Relaxed structures: Au3In2 with Bi on 3 of 8 In sites

The cell and atoms relaxed within their starting symmetry. The learned potential PET-MAD chose the sites of any additives.

The crystal (Au12Bi3In5), relaxed in r2SCAN:
20
Lattice="7.8346 0.094 -0.6979 -1.5676 6.9083 -0.1105 -3.9865 -3.8134 8.9203" pbc="T T T"
Au 2.898 3.602 -0.309
Au 5.636 4.41 0.162
Au 2.419 1.214 1.154
Bi 2.972 6.133 1.224
In -0.257 2.4 1.383
Bi 4.575 2.764 2.272
In 1.234 -1.039 2.383
Au 1.646 3.985 2.671
Au -1.198 0.624 3.391
Au 5.493 -1.663 4.03
Au 1.343 1.555 4.006
Au 0.46 -0.979 5.07
Au 3.653 2.693 5.181
In 0.925 4.055 5.405
In -2.158 0.701 6.118
In 2.437 0.515 6.409
Bi -0.503 -2.746 7.117
Au 0.018 2.064 7.174
Au -3.428 -1.425 7.541
Au -5.362 3.034 8.733
